Relaxed structures from a DFT study of an O vacancy near the interface of amorphous SiO2 on amorphous InGaZnO4 (model 2)

They can include metastable forms and reference structures, such as a clean host or a free molecule. Learned potentials proposed many of the starting structures, and made any amorphous part.

A periodic cell (Ga20In20O149Si35Zn20, charge +2), relaxed in r2SCAN:
244
Lattice="11 0 0 0 11 0 0 0 26.7144" pbc="T T T"
In 8.361 5.742 0.079
In 10.965 8.999 0.061
O 3.511 9.056 0.142
Zn 8.991 1.11 0.215
O 6.96 1.408 0.164
O 7.226 3.903 0.528
Zn 10.689 3.476 0.598
O 6.691 6.888 0.741
O 6.749 9.449 0.936
Zn 5.851 0.139 0.989
O 9.702 10.503 1.004
Ga 2.514 10.489 1.084
Zn 2.645 7.562 1.227
O 9.714 7.772 1.297
Zn 2.321 2.533 1.671
O 3.903 6.237 1.715
O 4.176 0.044 1.823
O 9.535 2.374 1.841
O 1.454 9.135 1.846
O 0.984 4.067 2.003
O 1.552 0.827 2.123
O 9.037 5.288 2.092
Zn 10.686 6.488 2.303
In 8.457 9.17 2.263
Zn 10.497 0.667 2.439
In 7.839 3.385 2.566
In 5.679 6.652 2.569
O 3.462 3.279 2.969
O 1.417 6.784 3.022
In 2.787 5.206 3.189
O 6.535 1.948 3.345
O 7.399 7.607 3.479
Ga 4.489 10.258 3.481
O 6.691 5.026 3.596
O 8.886 10.743 3.568
In 0.008 3.531 3.74
Ga 1.582 8.534 3.67
Ga 8.429 5.946 3.806
O 3.479 8.754 3.836
O 6.269 10.119 3.808
Zn 4.74 2.336 4.003
Zn 1.854 0.694 4.114
O 0.189 1.603 4.333
Ga 7.294 0.606 4.409
O 9.126 4.045 4.407
O 4.354 6.231 4.445
O 9.958 6.768 4.407
O 3.728 0.587 4.547
O 0.825 9.943 4.63
O 1.482 4.584 5.112
Zn 6.798 8.619 5.145
Zn 10.057 0.106 5.165
Ga 5.685 5.103 5.26
Ga 3.697 7.694 5.509
O 8.563 1.28 5.629
O 4.516 3.63 5.584
O 1.734 7.745 5.658
In 0.114 6.275 6.01
O 6.089 0.892 6.109
O 6.553 6.621 6.126
Ga 2.75 3.677 6.196
O 5.022 8.92 6.162
O 8.114 9.551 6.242
O 6.994 4.11 6.314
In 9.002 3.157 6.383
Ga 0.985 9.451 6.488
In 4.259 10.978 6.551
O 2.577 1.887 6.697
O 10.981 0.007 6.944
Zn 6.02 2.612 7.006
O 3.938 6.732 7.14
O 9.38 5.244 7.153
Zn 7.712 0.317 7.282
Ga 7.557 5.615 7.333
O 2.562 9.914 7.345
O 10.859 2.975 7.442
Ga 0.917 1.466 7.476
O 10.663 8.371 7.475
Zn 5.596 7.642 7.666
Ga 8.827 8.739 7.685
O 2.807 4.346 7.96
O 0.769 6.087 8.029
O 8.004 2.17 8.088
Ga 2.608 6.157 8.178
O 7.8 7.332 8.385
Zn 10.748 4.528 8.597
O 4.96 10.774 8.555
O 5.202 2.689 8.712
Zn 3.192 2.687 8.843
O 8.192 9.997 8.956
O 6.978 5.032 9.096
O 1.667 1.488 9.208
Ga 0.426 7.824 9.182
In 3.451 9.438 9.166
O 2.327 7.575 9.436
O 5.048 7.981 9.674
Ga 8.506 2.675 9.753
Ga 8.46 6.08 9.833
Ga 5.8 3.936 10.126
O 10.07 7.061 10.109
O 0.348 9.527 10.137
Zn 9.665 10.56 10.138
In 5.133 1.075 10.185
O 9.398 4.358 10.155
O 9.831 1.505 10.297
Ga 0.566 2.062 10.546
In 6.922 8.892 10.459
O 4.013 3.083 10.727
O 6.975 2.515 10.831
O 1.045 3.856 10.824
O 3.496 10.701 10.924
O 7.813 7.08 11.236
Ga 4.11 7.3 11.266
O 6.077 10.657 11.399
Ga 2.75 4.061 11.577
O 8.646 9.697 11.683
In 1.573 10.226 11.667
O 5.871 4.859 11.788
Zn 10.56 4.713 11.877
O 3.22 5.827 12
O 0.968 1.193 12.103
O 2.853 8.422 12.106
In 9.702 7.936 12.192
O 5.506 8.049 12.303
Zn 6.902 3.442 12.689
O 10.963 6.379 12.657
In 7.488 0.127 12.819
In 6.809 6.403 12.932
In 4.393 9.827 12.851
Zn 1.609 7.188 13.028
O 2.62 3.581 13.332
O 0.454 9.104 13.254
O 8.137 4.739 13.511
O 6.286 1.906 13.555
O 10.403 3.562 13.598
O 2.546 10.585 13.75
O 9.061 0.797 13.838
In 1.003 2.222 13.87
O 8.374 7.526 13.893
In 3.573 5.144 14.218
O 5.76 10.597 14.242
Si 1.242 9.927 14.448
O 5.378 6.184 14.502
Si 9.233 4.151 14.591
Si 5.699 1.126 14.86
O 2.283 6.626 14.926
O 0.263 0.137 14.95
Si 9.622 0.06 15.141
O 4.212 1.614 15.255
O 9.023 9.578 15.275
O 8.393 3.065 15.441
Si 8.31 8.141 15.389
O 4.146 8.28 15.614
O 1.714 2.606 15.681
O 9.869 5.119 15.736
O 1.571 9.01 15.718
Si 5.403 7.261 15.761
O 6.724 8.151 15.77
Si 2.618 7.822 16.006
O 6.678 1.251 16.141
O 3.946 4.065 16.147
Si 3.214 2.511 16.162
O 9.287 0.842 16.503
Si 8.099 1.932 16.549
O 9.019 7.36 16.588
O 5.177 6.286 17.029
Si 9.453 5.897 17.112
Si 4.72 4.791 17.452
O 2.581 7.504 17.569
O 3.174 2.012 17.672
O 5.98 3.903 17.846
O 8.236 5.164 17.884
O 8.112 2.521 18.039
O 10.623 6.119 18.192
O 0.766 0.822 18.394
Si 7.455 3.906 18.537
O 3.676 4.834 18.649
Si 2.034 1.802 18.803
Si 2.608 7.927 19.148
O 9.877 9.8 19.235
O 1.42 3.213 19.288
O 3.012 9.47 19.383
Si 10.873 0.071 19.546
Si 10.899 6.555 19.742
O 1.17 7.543 19.744
O 2.92 1.084 19.953
O 3.685 7.062 19.963
O 7.404 3.923 20.14
Si 3.823 5.474 20.147
O 9.951 1.157 20.343
O 9.726 7.448 20.428
Si 2.583 10.596 20.486
O 0.159 5.173 20.563
Si 9.314 9.009 20.588
O 0.986 10.504 20.589
Si 1.29 4.013 20.692
O 5.284 5.265 20.718
O 2.688 4.767 21.04
O 7.722 9.054 20.952
Si 6.502 4.468 21.38
Si 9.403 0.606 21.778
O 1.028 2.883 21.818
O 9.845 9.999 21.819
O 7.781 0.545 21.874
O 3.211 10.44 21.936
O 5.868 3.26 22.245
Si 7.256 10.017 22.205
O 7.337 5.495 22.267
O 5.667 9.866 22.309
O 10.037 1.537 22.932
Si 4.404 10.592 22.992
Si 0.463 2.267 23.19
O 4.856 1.098 23.347
O 9.595 4.964 23.428
O 8.824 7.397 23.392
Si 8.251 5.881 23.534
Si 5.293 2.621 23.595
O 7.854 9.741 23.698
O 1.366 1.199 24.036
O 3.937 3.347 24.181
O 0.462 3.464 24.265
O 0.913 5.997 24.304
Si 8.862 8.673 24.387
O 3.88 9.906 24.353
Si 10.757 4.878 24.517
O 6.441 2.788 24.747
O 3.186 7.343 24.826
O 10.3 9.18 24.849
O 7.521 5.639 24.928
Si 2.035 6.356 25.409
Si 3.981 8.658 25.36
O 5.56 8.311 25.455
Si 1.174 1.24 25.655
Si 3.444 3.502 25.709
O 8.144 8.206 25.802
O 2.739 4.939 25.927
O 10.209 4.892 26.071
O 10.752 1.795 26.213
O 2.352 2.34 26.262
O 1.494 10.777 26.265
Si 6.343 2.866 26.363
Si 6.716 8.239 26.545
O 1.278 7.12 26.626
O 4.738 3.142 26.67

A periodic cell (Ga20In20O149Si35Zn20), relaxed in r2SCAN:
244
Lattice="11 0 0 0 11 0 0 0 26.7144" pbc="T T T"
In 8.424 5.789 0.114
In 0.011 9.016 0.072
Zn 9.049 1.144 0.243
O 7.006 1.444 0.158
O 3.53 9.039 0.154
O 7.268 3.946 0.545
Zn 10.744 3.506 0.625
O 6.719 6.908 0.748
O 6.809 9.483 0.916
Zn 5.919 0.182 1.013
O 9.764 10.526 0.998
Ga 2.559 10.502 1.117
Zn 2.678 7.541 1.248
O 9.743 7.782 1.292
Zn 2.378 2.524 1.74
O 3.974 6.221 1.702
O 4.247 0.025 1.811
O 9.558 2.391 1.798
O 1.46 9.154 1.828
O 1.044 4.045 2.027
O 9.101 5.308 2.11
O 1.643 0.827 2.173
In 8.501 9.21 2.267
Zn 10.714 6.554 2.388
Zn 10.58 0.706 2.46
In 7.907 3.416 2.592
In 5.737 6.642 2.601
O 3.558 3.3 2.981
O 1.505 6.811 2.95
In 2.851 5.216 3.197
O 6.615 1.97 3.363
O 7.493 7.616 3.457
Ga 4.581 10.231 3.476
O 8.954 10.797 3.54
O 6.765 5.043 3.639
Ga 1.661 8.562 3.655
O 3.563 8.718 3.724
In 0.07 3.579 3.799
O 6.382 10.161 3.774
Ga 8.511 5.957 3.857
Zn 4.832 2.358 4.04
Zn 1.931 0.8 4.288
O 0.171 1.607 4.264
Ga 7.379 0.644 4.438
O 9.157 4.039 4.41
O 4.446 6.219 4.434
O 10.092 6.703 4.45
O 3.876 0.59 4.512
O 0.945 9.979 4.642
O 1.553 4.605 5.089
Zn 6.911 8.651 5.121
Zn 10.094 0.042 5.161
Ga 5.748 5.109 5.328
Ga 3.74 7.665 5.491
O 4.58 3.608 5.623
O 1.824 7.741 5.56
O 8.653 1.318 5.656
O 5.052 8.97 5.985
Ga 2.769 3.574 6.141
O 6.679 6.705 6.098
O 8.35 9.548 6.084
O 6.188 0.94 6.237
In 0.293 6.297 6.152
O 2.357 1.753 6.287
In 9.054 3.222 6.423
O 7.069 4.198 6.386
In 4.33 0.021 6.526
Ga 1.117 9.437 6.487
O 10.99 10.916 6.947
O 9.593 5.281 7.126
O 4.008 6.621 7.077
Zn 7.871 0.376 7.287
Zn 6.136 2.689 7.257
Ga 7.767 5.77 7.3
O 2.716 9.829 7.304
Ga 0.883 1.441 7.419
O 10.886 2.978 7.46
Zn 5.613 7.7 7.497
O 10.904 8.264 7.458
Ga 9.09 8.814 7.561
O 2.748 4.025 7.918
O 8.02 2.256 8.129
O 1.181 6.081 8.245
O 8.22 7.388 8.32
Ga 3.162 5.81 8.495
O 4.449 0.588 8.602
Zn 0.098 4.479 8.694
Zn 3.328 2.403 8.85
O 8.403 10.109 8.767
O 5.357 3.104 8.972
O 7.145 5.25 9.027
O 5.449 8.714 9.048
O 1.65 1.342 9.098
In 3.582 9.689 9.204
Ga 0.693 7.716 9.25
Ga 5.42 4.846 9.736
O 2.687 7.651 9.681
Ga 8.607 2.717 9.786
Ga 8.663 6.164 9.796
Zn 9.873 10.555 9.991
O 9.947 1.49 10.143
O 9.475 4.389 10.133
O 0.514 9.48 10.057
O 10.305 7.022 10.24
In 7.058 9.023 10.264
In 5.371 1.431 10.37
Ga 0.677 1.971 10.5
O 3.646 2.524 10.849
O 1.031 3.799 10.779
O 7.369 2.181 11.084
O 7.834 7.169 11.138
O 3.436 10.489 11.098
Ga 3.591 7.21 11.296
O 6.088 10.675 11.291
O 8.739 9.778 11.514
Ga 2.746 3.866 11.601
O 5.828 4.822 11.603
In 1.516 10.11 11.776
Zn 10.575 4.705 11.862
O 5.228 7.923 11.907
O 0.863 1.102 12.1
O 3.062 5.637 12.111
In 9.61 7.957 12.21
In 7.628 0.445 12.433
Zn 6.83 3.468 12.548
O 2.628 8.267 12.492
In 6.63 6.437 12.715
In 4.358 9.712 12.828
O 10.717 6.314 12.857
O 2.514 3.469 13.387
Zn 1.298 7.148 13.351
O 0.245 9.092 13.362
O 6.175 1.912 13.456
O 8.005 4.771 13.479
O 10.29 3.517 13.563
O 8.994 0.788 13.833
O 8.12 7.604 13.796
O 2.39 10.563 13.835
In 0.884 2.141 13.871
In 3.408 5.119 14.208
O 5.604 10.555 14.201
O 5.232 6.23 14.379
Si 9.116 4.152 14.522
Si 1.099 9.908 14.526
Si 5.591 1.087 14.732
Si 9.48 0.032 15.143
O 0.125 0.106 15.051
O 2.125 6.514 15.117
O 4.117 1.615 15.172
Si 8.129 8.144 15.32
O 8.888 9.554 15.292
O 8.277 3.078 15.403
O 3.998 8.258 15.582
O 1.594 2.527 15.706
O 9.791 5.082 15.698
Si 5.266 7.247 15.676
O 6.565 8.16 15.769
O 1.417 8.942 15.779
O 6.542 1.256 16.046
Si 3.122 2.464 16.103
O 3.829 4.035 16.138
Si 2.506 7.794 16.066
O 9.121 0.826 16.493
Si 7.949 1.931 16.481
O 8.86 7.308 16.479
O 5.06 6.252 16.936
Si 9.358 5.888 17.043
Si 4.611 4.778 17.413
O 3.143 1.968 17.629
O 2.565 7.54 17.642
O 5.88 3.925 17.85
O 8.176 5.145 17.865
O 7.965 2.501 17.99
O 10.525 6.181 18.131
O 0.744 0.782 18.401
Si 7.367 3.902 18.501
O 3.611 4.865 18.653
Si 2.015 1.777 18.765
O 1.39 3.186 19.25
Si 2.564 7.93 19.213
O 9.881 9.775 19.261
O 2.981 9.464 19.475
Si 10.857 0.062 19.568
Si 10.832 6.546 19.691
O 1.106 7.534 19.759
O 2.907 1.093 19.936
O 3.624 7.054 20.041
O 7.353 3.935 20.111
Si 3.775 5.46 20.162
O 9.917 1.14 20.353
O 9.67 7.423 20.424
O 0.106 5.143 20.476
Si 2.567 10.632 20.53
Si 1.24 3.987 20.65
Si 9.29 8.991 20.603
O 0.969 10.546 20.645
O 5.229 5.244 20.757
O 2.63 4.738 21.033
O 7.699 9.057 20.966
Si 6.484 4.464 21.379
Si 9.397 0.59 21.799
O 0.971 2.862 21.781
O 9.828 9.978 21.834
O 7.774 0.541 21.901
O 3.213 10.529 21.978
O 5.887 3.237 22.245
Si 7.247 10.015 22.23
O 7.333 5.477 22.276
O 5.656 9.872 22.328
O 10.046 1.508 22.952
Si 4.414 10.617 23.032
Si 0.468 2.26 23.188
O 4.909 1.102 23.415
O 9.624 4.989 23.413
O 8.816 7.406 23.374
Si 8.264 5.881 23.537
Si 5.336 2.636 23.623
O 7.857 9.738 23.716
O 1.396 1.215 24.032
O 3.979 3.369 24.188
O 0.481 3.479 24.231
O 0.95 6.004 24.289
Si 8.881 8.667 24.392
O 3.885 9.908 24.373
Si 10.785 4.893 24.509
O 6.491 2.835 24.756
O 3.23 7.343 24.809
O 10.324 9.162 24.845
O 7.572 5.641 24.947
Si 2.069 6.37 25.4
Si 4.008 8.657 25.379
O 5.593 8.331 25.457
Si 1.228 1.261 25.663
Si 3.486 3.521 25.721
O 8.17 8.193 25.8
O 2.769 4.955 25.92
O 10.247 4.902 26.06
O 10.809 1.827 26.204
O 2.406 2.355 26.255
O 1.555 10.802 26.272
Si 6.396 2.909 26.379
O 1.318 7.143 26.604
Si 6.747 8.255 26.556
O 4.787 3.177 26.672

A periodic cell (Ga20In20O149Si35Zn20, charge +2), relaxed in r2SCAN:
244
Lattice="11 0 0 0 11 0 0 0 26.7144" pbc="T T T"
O 4.746 3.172 0.006
In 8.355 5.688 0.027
In 10.995 8.986 0.026
Zn 8.958 1.163 0.172
O 6.927 1.385 0.212
O 3.561 9.052 0.195
O 7.264 3.871 0.555
Zn 10.708 3.509 0.674
O 6.715 6.852 0.707
O 6.782 9.422 0.913
O 9.666 10.505 0.858
Zn 5.835 0.072 1.008
Ga 2.555 10.49 1.142
Zn 2.704 7.529 1.246
O 9.81 7.83 1.346
Zn 2.382 2.553 1.697
O 3.99 6.195 1.707
O 9.567 2.336 1.831
O 1.446 9.177 1.845
O 4.174 0.095 1.899
O 9.102 5.317 2.037
O 1.019 4.031 2.087
Zn 10.552 0.613 2.232
O 1.516 0.882 2.247
In 8.52 9.228 2.23
Zn 10.791 6.491 2.275
In 7.97 3.441 2.62
In 5.768 6.658 2.557
O 1.554 6.799 2.955
O 3.485 3.251 3.061
In 2.917 5.223 3.244
O 7.496 7.676 3.409
O 6.657 2.076 3.497
O 9.089 10.863 3.482
O 6.846 5.108 3.64
Ga 1.664 8.555 3.632
Ga 4.597 10.321 3.583
O 3.568 8.797 3.739
O 6.426 10.274 3.726
Ga 8.566 6.038 3.753
In 0.253 3.477 3.921
Zn 4.843 2.41 4.105
Zn 1.991 0.729 4.166
Ga 7.491 0.687 4.411
O 9.321 4.045 4.364
O 4.521 6.304 4.409
O 10.12 6.792 4.356
O 0.964 9.995 4.63
O 3.87 0.644 4.67
O 0.597 1.77 5.012
Zn 6.904 8.696 5.047
Zn 10.192 0.077 5.136
O 1.663 4.681 5.197
Ga 5.829 5.216 5.321
Ga 3.809 7.754 5.445
O 8.754 1.364 5.637
O 4.624 3.757 5.623
O 1.873 7.764 5.554
O 8.354 9.619 5.936
In 0.273 6.335 6.04
O 5.108 9.058 5.951
O 6.716 6.802 6.132
Ga 2.909 3.775 6.332
O 7.164 4.29 6.33
O 6.238 0.987 6.362
In 9.137 3.338 6.379
Ga 1.254 9.44 6.449
In 4.392 0.086 6.725
O 2.766 1.964 6.886
O 4.096 6.687 7.032
O 0.154 10.947 6.964
O 9.614 5.43 7.051
Ga 0.948 1.627 7.17
Zn 6.208 2.785 7.178
Zn 7.954 0.518 7.309
Ga 7.812 5.842 7.291
O 10.867 8.361 7.333
O 10.964 3.139 7.443
Ga 9.058 8.856 7.384
O 2.829 9.749 7.358
Zn 5.666 7.824 7.505
O 8.136 2.401 8.078
O 2.628 4.292 8.129
O 1.127 6.304 8.197
Ga 3.001 6.094 8.326
O 8.229 7.528 8.358
O 5.159 3.539 8.563
O 8.813 10.276 8.608
Zn 3.543 2.416 8.77
Zn 0.424 4.47 8.769
O 4.409 0.558 8.875
O 7.323 5.244 9.037
O 5.636 8.86 9.049
Zn 10.714 10.714 8.97
O 1.063 1.16 9.117
Ga 0.496 7.804 9.098
In 3.643 9.573 9.339
Ga 8.571 2.987 9.73
O 3.29 7.28 9.729
Ga 8.749 6.238 9.814
O 1.149 9.402 9.78
Ga 6.016 4.248 9.962
O 9.624 4.516 10.091
In 7.413 9.111 10.079
O 10.334 7.135 10.268
O 9.628 1.724 10.586
Ga 0.469 1.968 10.609
O 3.744 2.625 10.725
O 7.034 2.824 10.775
O 1.041 3.74 10.765
In 5.064 1.047 11.018
O 7.832 7.179 11.145
O 6.727 10.876 11.054
O 9.188 9.621 11.251
O 3.644 10.401 11.345
Ga 3.742 7.039 11.489
Ga 2.72 3.772 11.636
O 5.623 4.966 11.61
In 8.519 0.47 11.84
In 1.548 10.044 11.782
Zn 10.555 4.631 11.873
O 0.809 1.003 12.127
O 2.937 5.541 12.209
O 5.193 7.885 12.236
In 9.604 7.888 12.29
O 2.536 8.164 12.42
Zn 6.688 3.448 12.655
In 6.651 6.428 12.745
O 10.674 6.215 12.867
O 5.612 1.97 13.15
Zn 1.304 6.959 13.297
O 0.192 9.048 13.293
In 4.136 9.409 13.308
O 2.471 3.301 13.381
O 7.96 4.683 13.435
O 10.285 3.478 13.549
O 8.777 0.785 13.789
O 8.146 7.448 13.845
In 0.823 2.05 13.945
O 2.27 10.464 13.905
O 5.466 10.592 14.199
In 3.349 4.942 14.281
O 5.183 6.047 14.401
Si 9.121 4.163 14.501
Si 0.935 9.82 14.535
Si 5.376 1.143 14.563
O 10.959 0.051 14.998
O 2.058 6.397 15.115
Si 9.293 10.985 15.066
O 3.912 1.557 15.16
O 8.819 9.466 15.187
Si 8.041 8.075 15.331
O 8.375 3.083 15.423
O 3.885 8.169 15.411
O 9.74 5.183 15.625
Si 5.174 7.143 15.623
O 6.44 8.108 15.646
O 1.267 8.817 15.749
O 6.392 1.522 15.771
O 1.476 2.545 15.771
Si 2.402 7.706 16.036
Si 3.006 2.408 16.167
O 3.743 3.969 16.192
O 8.861 0.712 16.42
Si 7.818 1.939 16.397
O 8.684 7.293 16.57
O 4.91 6.251 16.935
Si 9.302 5.877 17.042
Si 4.524 4.762 17.446
O 2.568 7.556 17.608
O 3.067 1.893 17.674
O 5.829 3.966 17.84
O 7.799 2.413 17.934
O 8.193 5.029 17.852
O 10.483 6.189 18.104
O 0.676 0.758 18.439
Si 7.309 3.84 18.488
O 3.535 4.832 18.686
Si 1.946 1.741 18.827
Si 2.539 7.916 19.199
O 1.345 3.167 19.279
O 9.805 9.764 19.281
O 2.947 9.45 19.471
Si 10.798 0.027 19.607
Si 10.791 6.537 19.673
O 1.075 7.511 19.713
O 2.833 1.066 20.003
O 3.595 7.035 20.027
O 7.288 3.859 20.094
Si 3.724 5.443 20.191
O 9.882 1.116 20.405
O 9.635 7.406 20.42
O 0.055 5.134 20.461
Si 9.234 8.966 20.622
Si 2.513 10.584 20.557
Si 1.186 3.983 20.67
O 0.915 10.477 20.658
O 5.182 5.207 20.769
O 7.647 9.027 20.998
O 2.57 4.742 21.067
Si 6.452 4.429 21.366
Si 9.358 0.559 21.845
O 0.913 2.861 21.806
O 9.779 9.943 21.862
O 7.736 0.515 21.957
O 3.157 10.452 22.005
O 7.353 5.448 22.204
O 5.874 3.233 22.284
Si 7.206 9.985 22.264
O 5.616 9.847 22.373
O 10.021 1.47 23.003
Si 4.363 10.596 23.046
Si 0.438 2.24 23.21
O 4.829 1.097 23.394
O 9.616 4.949 23.42
O 8.808 7.364 23.357
Si 8.249 5.839 23.487
Si 5.296 2.611 23.637
O 7.823 9.687 23.747
O 1.375 1.2 24.066
O 3.951 3.361 24.22
O 0.478 3.455 24.268
O 0.926 5.995 24.32
Si 8.877 8.621 24.373
O 3.855 9.921 24.42
Si 10.773 4.868 24.518
O 6.438 2.758 24.796
O 10.328 9.115 24.808
O 7.509 5.583 24.875
O 3.204 7.349 24.856
Si 2.048 6.361 25.424
O 5.585 8.312 25.449
Si 4.004 8.658 25.398
Si 1.195 1.268 25.687
Si 3.462 3.523 25.745
O 8.189 8.127 25.8
O 2.744 4.951 25.957
O 10.228 4.878 26.073
O 10.777 1.824 26.244
O 2.375 2.358 26.306
O 1.53 10.821 26.337
Si 6.342 2.851 26.413
Si 6.752 8.211 26.529
O 1.306 7.129 26.646

A periodic cell (Ga20In20O149Si35Zn20, charge +1, net moment 1 μB), relaxed in r2SCAN:
244
Lattice="11 0 0 0 11 0 0 0 26.7144" pbc="T T T"
In 0.019 9.012 0.048
In 8.405 5.767 0.074
Zn 9.044 1.143 0.234
O 7 1.43 0.178
O 3.549 9.035 0.171
O 7.273 3.928 0.54
Zn 10.75 3.506 0.621
O 6.712 6.886 0.733
O 6.811 9.462 0.907
Zn 5.896 0.142 0.979
O 9.766 10.522 0.971
Ga 2.566 10.49 1.116
Zn 2.69 7.534 1.25
O 9.77 7.787 1.288
Zn 2.402 2.525 1.711
O 3.971 6.202 1.709
O 4.239 0.041 1.829
O 9.583 2.386 1.823
O 1.472 9.148 1.844
O 1.058 4.047 2.029
O 9.1 5.312 2.084
O 1.631 0.83 2.167
In 8.523 9.205 2.236
Zn 10.746 6.529 2.329
Zn 10.588 0.693 2.439
In 7.922 3.425 2.578
In 5.742 6.635 2.583
O 3.535 3.268 3.023
O 1.513 6.793 2.978
In 2.866 5.201 3.209
O 6.631 2.003 3.399
O 7.487 7.628 3.428
Ga 4.586 10.257 3.499
O 8.995 10.804 3.506
O 6.786 5.051 3.643
Ga 1.674 8.551 3.658
O 3.58 8.732 3.732
In 0.104 3.539 3.793
Ga 8.52 5.982 3.809
O 6.391 10.188 3.769
Zn 4.842 2.361 4.074
Zn 1.953 0.763 4.209
O 0.231 1.595 4.349
Ga 7.435 0.641 4.375
O 9.198 4.045 4.393
O 4.468 6.224 4.434
O 10.085 6.739 4.412
O 3.861 0.595 4.556
O 0.96 9.967 4.664
O 1.579 4.588 5.138
Zn 6.905 8.655 5.082
Zn 10.117 0.011 5.17
Ga 5.772 5.118 5.329
Ga 3.779 7.686 5.47
O 8.658 1.291 5.643
O 4.6 3.63 5.65
O 1.863 7.737 5.57
O 5.077 8.986 5.992
O 8.4 9.517 5.976
In 0.293 6.295 6.059
O 6.697 6.711 6.11
Ga 2.816 3.603 6.216
O 6.171 0.953 6.317
In 9.067 3.215 6.372
O 7.08 4.196 6.399
O 2.495 1.781 6.489
Ga 1.166 9.434 6.501
In 4.308 0.065 6.602
O 0.033 10.915 6.993
O 9.612 5.289 7.098
O 4.053 6.615 7.069
Zn 7.861 0.395 7.267
Zn 6.151 2.69 7.301
Ga 7.796 5.766 7.281
Ga 0.913 1.456 7.435
O 10.905 2.981 7.426
O 10.916 8.266 7.419
Ga 9.103 8.779 7.449
O 2.758 9.774 7.36
Zn 5.637 7.731 7.496
O 2.846 4.082 8.021
O 8.086 2.285 8.101
O 1.118 6.091 8.152
O 8.23 7.404 8.313
Ga 3.011 5.911 8.366
Zn 0.022 4.501 8.625
O 8.519 10.128 8.644
O 4.424 0.576 8.721
Zn 3.341 2.344 8.896
O 7.268 5.199 9.033
O 5.404 3.027 9.054
O 5.48 8.668 9.099
O 1.558 1.355 9.168
Ga 0.715 7.705 9.194
In 3.625 9.672 9.279
Ga 8.586 2.821 9.747
O 2.788 7.398 9.666
Zn 10.16 10.486 9.66
Ga 5.673 4.665 9.831
Ga 8.726 6.209 9.796
O 0.844 9.487 9.898
O 9.55 4.424 10.1
In 7.21 9.054 10.147
O 10.354 7.073 10.225
O 9.819 1.427 10.287
Ga 0.595 1.974 10.57
In 5.302 1.343 10.665
O 1.01 3.77 10.838
O 3.606 2.505 10.872
O 7.41 2.38 11.107
O 7.849 7.199 11.118
O 3.602 10.449 11.221
O 6.505 10.75 11.158
O 9.097 9.718 11.26
Ga 3.622 7.143 11.356
O 5.86 4.836 11.647
Ga 2.705 3.809 11.671
In 1.581 10.128 11.782
In 8.287 0.575 11.88
Zn 10.581 4.67 11.896
O 5.191 7.89 12.023
O 0.811 1.067 12.144
O 3.089 5.571 12.14
In 9.633 7.938 12.228
O 2.56 8.221 12.44
Zn 6.831 3.45 12.705
In 6.651 6.461 12.729
O 10.7 6.279 12.862
In 4.259 9.549 13.074
O 5.751 2.031 13.291
O 0.217 9.065 13.329
O 2.442 3.449 13.445
Zn 1.276 7.103 13.377
O 8.032 4.812 13.456
O 10.269 3.49 13.567
O 8.827 0.791 13.78
O 8.123 7.622 13.779
In 0.851 2.114 13.948
O 2.326 10.512 13.858
O 5.484 10.592 14.235
In 3.405 5.069 14.254
O 5.227 6.182 14.389
Si 9.125 4.191 14.521
Si 1.005 9.883 14.524
Si 5.435 1.153 14.618
O 0.025 0.109 14.981
Si 9.364 0.047 15.074
O 2.101 6.497 15.121
O 3.962 1.589 15.193
Si 8.091 8.149 15.311
O 8.87 9.544 15.278
O 8.239 3.146 15.373
O 3.948 8.253 15.477
O 9.811 5.113 15.69
Si 5.225 7.237 15.652
O 6.515 8.164 15.717
O 1.503 2.546 15.792
O 1.339 8.917 15.769
O 6.433 1.406 15.89
Si 2.467 7.798 16.053
Si 3.043 2.463 16.159
O 3.771 4.035 16.171
O 8.998 0.85 16.407
Si 7.845 1.976 16.407
O 8.79 7.297 16.473
O 4.969 6.288 16.931
Si 9.344 5.897 17.043
Si 4.554 4.805 17.431
O 2.584 7.597 17.627
O 3.108 1.985 17.685
O 5.846 3.989 17.844
O 7.867 2.489 17.937
O 8.186 5.118 17.859
O 10.505 6.221 18.123
O 0.708 0.806 18.435
Si 7.332 3.9 18.485
O 3.565 4.888 18.676
Si 1.976 1.798 18.815
Si 2.559 7.96 19.211
O 1.356 3.214 19.28
O 9.841 9.802 19.276
O 2.964 9.495 19.481
Si 10.824 0.077 19.597
Si 10.816 6.575 19.688
O 1.097 7.552 19.734
O 2.859 1.117 19.994
O 3.616 7.08 20.041
O 7.316 3.918 20.093
Si 3.748 5.485 20.185
O 9.892 1.155 20.391
O 9.657 7.447 20.427
O 0.078 5.176 20.481
Si 9.262 9.008 20.616
Si 2.534 10.64 20.556
Si 1.209 4.022 20.674
O 0.936 10.538 20.662
O 5.203 5.248 20.77
O 7.672 9.066 20.982
O 2.597 4.778 21.06
Si 6.467 4.461 21.368
Si 9.373 0.598 21.834
O 0.938 2.897 21.806
O 7.751 0.547 21.947
O 9.8 9.984 21.856
O 3.18 10.509 22.001
O 7.346 5.468 22.244
O 5.882 3.241 22.252
O 5.633 9.871 22.349
Si 7.223 10.015 22.252
O 10.033 1.511 22.988
Si 4.388 10.617 23.043
Si 0.454 2.268 23.206
O 4.875 1.107 23.411
O 9.627 4.976 23.415
O 8.816 7.392 23.366
Si 8.261 5.866 23.513
Si 5.325 2.633 23.621
O 7.834 9.716 23.736
O 1.393 1.218 24.04
O 3.977 3.378 24.197
O 0.483 3.475 24.267
O 0.945 6.007 24.301
Si 8.877 8.651 24.384
O 3.873 9.92 24.399
Si 10.784 4.892 24.514
O 6.479 2.806 24.763
O 3.225 7.345 24.825
O 10.319 9.153 24.833
O 7.552 5.617 24.916
Si 2.067 6.366 25.409
O 5.593 8.326 25.449
Si 4.009 8.657 25.384
Si 1.228 1.257 25.667
Si 3.485 3.522 25.727
O 8.178 8.157 25.799
O 2.763 4.952 25.936
O 10.244 4.906 26.068
O 10.813 1.821 26.224
O 2.409 2.349 26.27
O 1.556 10.795 26.279
Si 6.388 2.89 26.382
Si 6.749 8.236 26.543
O 1.32 7.138 26.622
O 4.782 3.173 26.686
